Relaxed crystal structures

MnFe6Ga3 (P21/m), relaxed in r2SCAN:
{"group": "P2_1/m", "cell": {"a": 6.243, "b": 3.979, "c": 11.247, "beta": 114.74}, "sites": [["Mn", "2e", -0.0259, 0.25, 0.4158], ["Fe", "2e", 0.081, 0.25, 0.7397], ["Fe", "2e", 0.2978, 0.25, 0.3253], ["Fe", "2e", 0.4976, 0.25, 0.9391], ["Fe", "2e", 0.6963, 0.25, 0.5441], ["Fe", "2e", 0.765, 0.25, 0.8214], ["Fe", "2e", 0.9004, 0.25, 0.1331], ["Ga", "2e", 0.177, 0.25, 0.016], ["Ga", "2e", 0.3623, 0.25, 0.6113], ["Ga", "2e", 0.5825, 0.25, 0.2107]]}
